Relaxed structures from a DFT study of the 180° domain wall on (10-10) in wurtzite Al0.667Y0.333N

They can include metastable forms and reference structures, such as a clean host or a free molecule. Learned potentials proposed many of the starting structures, and made any amorphous part.

The alloy with the wall at one place (Al72N108Y36), relaxed in r2SCAN+rVV10:
216
Lattice="10.2901 0 0 0 10.0529 0 -0.1771 1.5542 26.034" pbc="T T T"
N 8.041 8.937 0.806
N 8.031 2.677 0.916
N 2.767 2.795 0.86
N 8.157 5.582 0.93
N 2.517 8.842 0.917
Y 10.277 8.952 0.945
Al 4.649 2.535 1.031
Al 9.942 2.551 0.998
Al 4.654 5.741 1.124
Al 10.033 5.666 1.109
Al 4.486 9.027 1.058
N 2.777 5.789 1.235
Y 7.307 0.719 1.676
N 4.914 0.744 1.819
N 0.045 0.926 1.823
Y 2.311 0.861 1.854
Al 2.16 4.202 1.925
Al 7.399 4.157 1.863
N 0.275 4.079 1.96
N 5.421 4.092 1.975
Y 7.363 7.298 2.005
N 5.073 7.42 1.974
Al 2.204 7.285 2.132
N 0.284 7.11 2.224
N 2.839 4.296 3.655
N 8.013 4.376 3.67
Al 4.71 4.191 3.832
Al 9.913 4.186 3.819
Al 4.691 7.252 3.875
N 2.485 0.51 4.02
N 7.616 0.495 4.012
Y 4.832 0.571 4.038
Y 9.965 0.606 3.974
Al 9.966 7.219 4.04
N 2.776 7.364 3.991
N 8.099 7.313 4.111
Al 2.199 5.678 4.743
N 5.502 8.659 4.711
N 0.046 2.616 4.775
Y 7.32 2.601 4.816
N 5.417 5.686 4.787
Al 7.346 5.762 4.825
Y 2.35 2.557 4.928
N 0.274 5.66 4.928
Al 7.354 8.824 4.868
Al 2.108 8.945 4.897
N 4.933 2.66 4.976
N 0.24 8.713 5.058
N 2.955 5.315 6.466
N 2.742 9.114 6.647
Al 4.829 5.493 6.706
N 7.862 5.592 6.684
Al 9.762 5.706 6.725
N 7.812 8.701 6.724
N 7.978 2.652 6.848
Y 4.932 8.844 6.792
Al 9.773 8.778 6.809
Al 4.662 2.465 6.891
Y 10.118 2.453 6.997
N 2.634 2.306 7.203
N 5.346 0.85 7.467
Y 2.075 7.178 7.509
Y 7.573 0.686 7.609
Al 2.145 0.469 7.673
Al 2.192 4.116 7.668
Al 7.297 4.094 7.708
N 0.299 4.425 7.725
Al 7.387 7.117 7.696
N 0.112 10.334 7.746
N 5.365 3.99 7.762
N 5.374 6.948 7.827
N 10.117 7.254 7.801
N 2.18 4.316 9.483
N 7.52 4.046 9.605
Al 0.29 4.248 9.585
N 7.475 7.118 9.608
N 2.049 7.531 9.621
N 2.352 10.425 9.557
Al 0.355 10.531 9.62
Y 5.152 0.673 9.669
Al 5.575 4.061 9.704
Al 5.568 7.133 9.706
Al 0.177 7.376 9.713
N 7.37 0.867 9.755
N 10.061 2.362 10.102
Y 2.703 2.438 10.342
Al 8.074 2.434 10.399
N 5.1 5.607 10.628
Al 8.052 5.582 10.564
Al 2.798 8.902 10.569
N 4.952 2.601 10.68
N 9.997 5.72 10.7
Y 2.9 5.884 10.694
N 4.818 8.685 10.67
Y 7.897 9.046 10.657
N 10.105 9.058 10.705
Y -0.06 2.296 12.43
N 2.089 2.322 12.382
Al 5.625 2.406 12.423
N 7.7 2.39 12.429
N 7.433 5.43 12.355
Al 5.548 5.545 12.446
N 2.254 8.813 12.384
Al 0.284 5.767 12.625
Al 0.324 8.933 12.574
Al 5.366 8.999 12.556
N 2.139 5.818 12.735
N 7.218 9.244 12.741
N 5.064 3.952 13.343
N 5 10.836 13.333
N 4.91 7.265 13.389
Al 2.874 7.356 13.449
Al 8.097 4.057 13.451
Y 7.858 7.274 13.466
N 10.051 7.388 13.498
Y 2.781 10.677 13.459
Al 7.9 10.807 13.505
Y 2.772 3.96 13.603
N 10.014 4.213 13.588
N 9.873 10.446 13.664
N 2.153 7.495 15.151
N 7.252 1.113 15.263
Al 5.383 7.315 15.286
Al 0.303 7.452 15.332
Al 5.402 10.775 15.265
N 7.803 4.102 15.35
N 2.043 0.925 15.513
Y 5.56 3.865 15.468
Al 0.111 3.995 15.48
N 7.292 7.147 15.546
Al 0.219 10.755 15.469
N 2.002 3.794 15.677
N 4.984 9.065 15.924
N 4.697 5.78 16.131
Y 7.914 9.164 16.221
Al 8.019 2.474 16.328
Al 8.159 5.695 16.337
N 9.88 2.268 16.422
N 10.138 5.798 16.36
Y 2.671 9.149 16.408
N 4.586 2.015 16.545
Y 2.509 5.735 16.452
N -0.031 9.076 16.462
Al 2.701 2.31 16.559
N 7.118 2.659 18.035
N 7.537 5.63 18.088
Al 0.28 2.36 18.238
Y 5.312 5.638 18.237
Y 5.123 9.293 18.212
Al 5.226 2.371 18.348
Al 0.205 5.721 18.296
N 7.299 9.227 18.279
N 2.168 2.381 18.426
Al 0.371 9.122 18.396
N 2.139 5.69 18.713
N 2.305 9.127 18.68
N 9.827 4.001 18.919
Al 7.926 4.095 19.027
N 10.103 7.424 19.106
N 4.666 7.433 19.235
N 4.643 3.846 19.349
Y 7.913 7.417 19.303
N 10.154 10.797 19.325
Y 7.904 10.993 19.326
Al 2.781 3.965 19.397
Al 2.765 7.395 19.462
Al 2.732 10.884 19.481
N 4.686 11.035 19.528
N 7.311 4.229 20.889
Y 0.137 3.969 21.103
Al 5.29 3.985 21.122
N 2.352 3.92 21.252
Y 0.215 7.417 21.319
Y 5.199 7.47 21.323
Al 0.277 10.83 21.274
N 2.19 10.882 21.307
Al 5.268 10.852 21.319
N 2.487 7.407 21.382
N 7.147 10.624 21.363
N 7.558 7.412 21.581
N 4.665 5.469 22.02
Al 2.82 5.555 22.123
Al 7.92 5.624 22.142
Al 7.975 9.186 22.241
Al 2.754 9.257 22.172
N 9.885 9.32 22.186
N 4.575 9.385 22.188
N 9.879 2.237 22.271
Al 2.868 2.388 22.278
N 4.904 2.421 22.36
Y 7.628 2.473 22.411
N 9.804 5.626 22.406
N 7.382 5.215 23.884
N 2.191 5.43 23.926
N 2.106 9.327 23.934
Al 0.22 9.273 23.959
N 7.517 9.257 24.038
Al 0.229 2.364 24.069
N 2.141 2.372 24.127
Al 0.278 5.503 24.106
Y 5.205 5.517 24.145
Y 5.298 9.204 24.253
Al 5.268 2.323 24.412
N 7.169 2.298 24.627
Y 8.033 7.233 24.799
N 9.927 10.806 24.808
Al 2.696 3.971 25.022
Al 8.033 10.729 25.019
Al 2.616 10.782 24.994
Al 7.977 3.954 25.098
N 9.932 3.967 25.053
N 0.004 7.36 25.065
Y 2.4 7.401 25.078
N 4.579 3.797 25.23
N 4.771 7.348 25.304
N 4.474 10.915 25.26

The alloy with the wall at one place (Al72N108Y36), relaxed in r2SCAN+rVV10:
216
Lattice="10.2901 0 0 0 10.0529 0 -0.1771 1.5542 26.034" pbc="T T T"
N 8.038 8.914 0.797
N 8.031 2.673 0.912
N 2.768 2.783 0.866
N 8.156 5.575 0.944
N 2.516 8.822 0.911
Y 10.274 8.926 0.939
Al 4.649 2.524 1.033
Al 9.942 2.541 0.993
Al 4.656 5.733 1.132
Al 10.032 5.655 1.12
Al 4.485 9.013 1.055
N 2.78 5.778 1.242
Y 7.311 0.706 1.655
N 4.92 0.73 1.804
Y 2.303 0.841 1.84
N 0.035 0.906 1.807
Al 7.401 4.146 1.871
Al 2.165 4.191 1.93
N 0.279 4.066 1.961
N 5.424 4.079 1.981
Y 7.366 7.29 2.023
N 5.075 7.414 1.985
Al 2.203 7.272 2.14
N 0.282 7.093 2.242
N 2.846 4.283 3.658
N 8.022 4.356 3.678
Al 4.713 4.173 3.834
Al 9.919 4.168 3.817
Al 4.693 7.234 3.885
N 2.495 0.47 3.996
Y 4.843 0.535 4.011
N 7.597 0.469 4.004
Y 9.946 0.584 3.96
N 2.776 7.347 3.991
Al 9.964 7.197 4.062
N 8.099 7.295 4.128
N 0.059 2.593 4.749
Al 2.203 5.666 4.748
N 5.497 8.636 4.744
Y 7.32 2.581 4.817
N 5.439 5.665 4.787
Y 2.363 2.512 4.899
Al 7.379 5.739 4.851
Al 7.354 8.8 4.895
Al 2.09 8.921 4.896
N 4.925 2.618 4.969
N 0.279 5.626 4.955
N 0.218 8.711 5.051
N 2.965 5.33 6.449
N 2.687 9.102 6.649
Al 4.85 5.491 6.677
N 7.917 5.578 6.716
N 8.008 2.632 6.84
Al 9.833 5.687 6.78
N 7.815 8.682 6.752
Y 4.894 8.845 6.804
Al 9.775 8.775 6.813
Al 4.667 2.441 6.877
Y 10.165 2.477 6.956
N 2.543 2.268 7.168
N 5.324 0.839 7.525
Y 7.534 0.683 7.624
Y 2.167 7.166 7.586
N 5.423 3.984 7.688
Al 2.271 4.106 7.681
Al 7.311 4.068 7.73
Al 7.345 7.093 7.732
Al 2.028 10.481 7.704
N -0.045 7.263 7.791
N 0.013 10.374 7.76
N 0.387 4.42 7.916
N 5.398 6.943 7.853
N 3.07 4.216 9.311
Al 4.893 4.121 9.542
N 2.539 10.371 9.494
Al 9.87 0.605 9.622
N 7.864 4.033 9.564
Al 9.787 4.136 9.603
N 7.916 7.062 9.552
Al 9.785 7.202 9.633
N 2.913 7.494 9.599
Y 4.778 0.584 9.653
Al 4.818 7.215 9.676
N 7.928 0.851 9.773
N 0.019 2.385 10.235
Y 2.227 2.378 10.174
Al 7.293 2.465 10.535
N 5.381 2.556 10.521
Al 7.3 5.566 10.537
Al 2.075 8.906 10.52
Y 2.272 5.712 10.625
N 5.349 5.651 10.637
N 0.007 8.963 10.641
N 0.026 5.651 10.651
N 5.361 8.751 10.661
Y 7.558 8.969 10.693
N 2.922 2.396 12.239
Al 4.833 2.446 12.318
N 7.956 5.388 12.307
N 2.753 8.774 12.291
N 7.609 2.391 12.437
Al 4.7 8.804 12.424
Y 9.851 2.322 12.483
Al 9.841 5.595 12.496
Al 4.816 5.748 12.515
Al 9.905 9.099 12.631
N 2.95 5.881 12.687
N 8.022 9.369 12.847
N 5.275 4.028 13.308
Al 7.265 4.003 13.33
Al 2.073 7.364 13.323
N 5.118 10.721 13.283
Al 7.094 0.85 13.384
N -0.056 7.333 13.367
N 5.356 7.341 13.401
Y 7.614 7.271 13.45
Y 2.559 10.661 13.433
Y 2.461 4.015 13.622
N 0.189 4.176 13.581
N 0.26 10.569 13.572
N 2.034 7.47 15.135
N 7.111 1.186 15.245
N 7.66 4.143 15.256
Al 5.42 7.378 15.306
Al 0.2 7.429 15.351
Al 5.283 10.79 15.354
Y 5.404 3.89 15.527
Al 0.185 4.011 15.496
Al 0.332 10.809 15.455
N 2.157 0.948 15.607
N 7.375 7.234 15.587
N 2.1 3.833 15.808
N 4.933 9.074 15.96
N 4.723 5.87 16.167
Y 7.924 9.289 16.163
Al 7.967 2.534 16.252
Al 8.115 5.689 16.304
N 10.097 5.769 16.349
N 9.865 2.308 16.37
N -0.047 9.129 16.417
Y 2.647 9.098 16.398
Y 2.54 5.806 16.48
N 4.589 2.024 16.632
Al 2.736 2.322 16.661
N 7.127 2.685 18.022
N 7.533 5.638 18.077
Al 0.264 2.38 18.235
Y 5.116 9.324 18.227
N 7.296 9.285 18.24
Al 0.19 5.726 18.285
Y 5.319 5.664 18.273
Al 5.247 2.389 18.391
Al 0.358 9.152 18.378
N 2.145 2.395 18.483
N 2.125 5.711 18.731
N 2.296 9.142 18.673
N 9.822 4.014 18.919
Al 7.925 4.111 19.023
N 10.097 7.448 19.064
Y 7.91 7.46 19.241
N 4.662 7.461 19.251
N 10.143 10.812 19.314
Y 7.897 11.021 19.323
N 4.636 3.865 19.363
Al 2.774 3.984 19.415
Al 2.76 7.415 19.475
Al 2.726 10.896 19.497
N 4.683 11.056 19.556
N 7.306 4.229 20.887
Y 0.14 3.972 21.103
Al 5.286 3.995 21.136
N 2.352 3.933 21.27
Y 0.195 7.42 21.289
Y 5.217 7.483 21.33
Al 0.274 10.835 21.273
N 2.184 10.885 21.318
Al 5.267 10.857 21.337
N 2.471 7.418 21.388
N 7.145 10.629 21.365
N 7.577 7.417 21.534
N 4.663 5.486 22.025
Al 2.816 5.571 22.132
Al 7.924 5.633 22.129
Al 7.979 9.185 22.228
Al 2.748 9.255 22.178
N 9.888 9.32 22.178
N 4.571 9.388 22.199
N 9.878 2.24 22.271
Al 2.865 2.393 22.286
N 4.902 2.43 22.372
Y 7.628 2.478 22.412
N 9.809 5.633 22.401
N 7.384 5.223 23.876
N 2.192 5.435 23.936
N 2.102 9.325 23.937
N 7.519 9.247 24.026
Al 0.218 9.27 23.953
Al 0.228 2.363 24.07
N 2.139 2.372 24.134
Al 0.278 5.508 24.105
Y 5.204 5.519 24.15
Y 5.301 9.201 24.26
Al 5.266 2.322 24.414
N 7.169 2.296 24.632
Y 8.031 7.232 24.814
N 9.925 10.802 24.803
Al 2.696 3.972 25.026
N 9.931 3.969 25.049
Al 8.033 10.721 25.011
Al 2.614 10.777 24.993
Al 7.977 3.957 25.093
N 0.001 7.358 25.074
Y 2.398 7.405 25.087
N 4.579 3.797 25.231
N 4.774 7.347 25.314
N 4.471 10.911 25.258

The alloy with the wall at one place (Al72N108Y36), relaxed in r2SCAN+rVV10:
216
Lattice="10.2901 0 0 0 10.0529 0 -0.1771 1.5542 26.034" pbc="T T T"
N 8.037 8.93 0.816
N 8.028 2.684 0.922
N 2.765 2.795 0.859
N 2.513 8.832 0.909
Al 4.648 2.536 1.025
Al 9.938 2.551 0.999
N 8.157 5.589 0.969
Y 10.27 8.938 0.95
Al 4.482 9.022 1.049
Al 4.653 5.743 1.125
Al 10.034 5.667 1.129
N 2.777 5.789 1.237
Y 7.307 0.721 1.665
N 4.916 0.741 1.8
N 0.035 0.919 1.815
Y 2.302 0.854 1.833
Al 2.163 4.202 1.925
Al 7.398 4.156 1.88
N 0.278 4.075 1.968
N 5.421 4.091 1.977
Y 7.357 7.305 2.031
N 5.068 7.423 1.98
Al 2.206 7.284 2.137
N 0.287 7.104 2.249
N 2.845 4.3 3.653
N 8.019 4.364 3.688
Al 4.712 4.189 3.826
Al 9.916 4.181 3.821
Al 4.691 7.248 3.878
N 2.493 0.489 3.99
N 7.6 0.488 4.011
Y 4.838 0.554 4.007
Y 9.947 0.601 3.965
N 2.776 7.364 3.992
Al 9.965 7.21 4.065
N 8.101 7.308 4.132
Al 2.2 5.68 4.743
N 5.501 8.652 4.728
N 0.057 2.609 4.756
Y 7.317 2.595 4.829
N 5.438 5.681 4.779
Y 2.36 2.531 4.893
Al 7.378 5.753 4.852
Al 7.357 8.818 4.892
Al 2.09 8.941 4.889
N 4.922 2.638 4.96
N 0.278 5.639 4.961
N 0.221 8.725 5.054
N 2.961 5.344 6.443
N 2.692 9.134 6.64
Al 4.847 5.508 6.664
N 7.915 5.594 6.718
N 7.815 8.7 6.75
Al 9.83 5.702 6.787
Al 9.772 8.791 6.813
Y 4.899 8.865 6.785
Al 4.665 2.464 6.863
N 8.009 2.653 6.854
Y 10.164 2.501 6.961
N 2.543 2.292 7.163
N 5.333 0.862 7.495
Y 7.542 0.7 7.628
Y 2.164 7.193 7.558
N 5.419 4.003 7.68
Al 2.265 4.128 7.679
Al 7.308 4.089 7.74
Al 7.341 7.111 7.724
Al 2.024 10.508 7.694
N 5.397 6.963 7.827
N -0.046 7.28 7.795
N 0.011 10.393 7.758
N 0.379 4.441 7.935
N 3.057 4.244 9.309
Al 4.881 4.14 9.526
N 7.909 7.08 9.543
N 2.521 10.404 9.487
Y 4.765 0.607 9.609
Al 9.884 0.623 9.623
N 7.85 4.055 9.586
Al 9.774 4.152 9.625
Al 4.812 7.239 9.637
Al 9.776 7.213 9.633
N 2.911 7.522 9.566
N 7.946 0.879 9.776
Y 2.235 2.409 10.184
N 0.026 2.405 10.254
Al 7.268 2.477 10.535
N 5.359 2.563 10.498
Al 7.281 5.601 10.545
Al 2.058 8.924 10.489
N 5.329 5.679 10.597
Y 2.242 5.75 10.602
N 5.375 8.784 10.606
N -0.002 5.67 10.682
N 0.012 8.963 10.653
Y 7.58 8.99 10.687
N 2.749 8.79 12.239
N 2.923 2.449 12.257
Al 4.851 2.478 12.316
N 7.911 5.487 12.341
Al 4.668 8.83 12.328
N 7.59 2.388 12.435
Al 4.76 5.718 12.447
Y 9.79 2.252 12.474
Al 9.793 5.656 12.529
N 2.885 5.814 12.681
Al 9.951 9.041 12.694
N 8.066 9.322 12.835
N 5.354 4.076 13.193
Al 7.276 4.015 13.335
N 5.229 7.359 13.302
N 5.203 10.791 13.34
Al 2.132 7.377 13.355
Y 2.525 10.684 13.38
Al 7.189 0.828 13.461
N 0.113 7.32 13.485
Y 7.413 7.305 13.494
Y 2.189 4.009 13.609
N -0.06 4.147 13.613
N 0.316 10.541 13.644
Al 4.678 7.499 15.094
N 2.782 7.571 15.067
N 8.014 1.085 15.198
Al 4.788 10.774 15.328
Y 5.011 3.899 15.35
N 7.696 4.05 15.359
Al 9.883 10.859 15.377
N 2.938 1.023 15.537
Al 9.747 4.082 15.471
N 8.085 7.128 15.542
Al 9.918 7.277 15.462
N 2.856 3.905 15.703
N 5.22 9.078 15.9
N 5.261 5.986 16.067
Y 7.55 9.154 16.208
N 0.178 2.397 16.327
Al 7.238 5.698 16.282
Y 2.18 9.229 16.308
Al 7.334 2.392 16.363
N 0.165 5.675 16.357
Y 2.414 5.836 16.416
N -0.11 9.149 16.429
N 5.467 2.014 16.501
Al 2.166 2.418 16.497
N 7.299 5.52 18.117
Y 4.953 9.245 18.158
Al 0.225 2.385 18.283
N 7.321 2.531 18.269
Y 5.087 5.621 18.28
Al 0.263 5.674 18.277
N 7.16 9.101 18.328
Al 5.388 2.321 18.411
N 2.134 2.382 18.436
Al 0.284 9.116 18.412
N 2.263 9.121 18.602
N 2.231 5.664 18.689
N 9.826 4.047 18.953
Al 7.92 4.076 19.084
N 10.1 7.381 19.06
Y 7.872 7.298 19.238
N 4.585 7.436 19.27
N 10.14 10.785 19.334
N 4.669 3.761 19.376
Al 2.797 3.912 19.403
Y 7.89 10.802 19.403
Al 2.708 7.398 19.47
Al 2.712 10.889 19.454
N 4.669 10.995 19.509
N 7.32 4.247 20.945
Y 0.126 3.985 21.134
Al 5.301 3.986 21.142
N 2.343 3.921 21.252
Y 0.138 7.419 21.307
Y 5.221 7.495 21.306
Al 0.275 10.837 21.288
Al 5.231 10.843 21.323
N 2.181 10.879 21.291
N 2.41 7.412 21.377
N 7.098 10.609 21.441
N 7.582 7.414 21.55
N 4.651 5.492 21.996
Al 2.801 5.572 22.109
Al 7.911 5.632 22.167
Al 2.719 9.242 22.167
N 9.869 9.33 22.192
N 4.537 9.373 22.193
N 9.876 2.237 22.28
Al 2.857 2.39 22.278
Al 7.962 9.17 22.266
N 4.884 2.423 22.367
Y 7.621 2.465 22.417
N 9.794 5.639 22.436
N 7.359 5.232 23.907
N 2.192 5.438 23.927
N 2.084 9.329 23.933
Al 0.202 9.273 23.967
Al 0.22 2.366 24.079
N 2.131 2.373 24.13
Al 0.277 5.514 24.124
Y 5.179 5.529 24.132
N 7.518 9.235 24.064
Y 5.294 9.205 24.245
Al 5.259 2.324 24.41
N 7.161 2.297 24.639
Y 8.02 7.225 24.843
N 9.915 10.807 24.816
Al 2.692 3.975 25.019
Al 8.024 10.725 25.028
Al 2.607 10.779 24.988
Al 7.965 3.96 25.103
N 9.924 3.972 25.059
N -0.002 7.36 25.091
Y 2.394 7.411 25.082
N 4.574 3.803 25.224
N 4.77 7.355 25.308
N 4.465 10.912 25.253
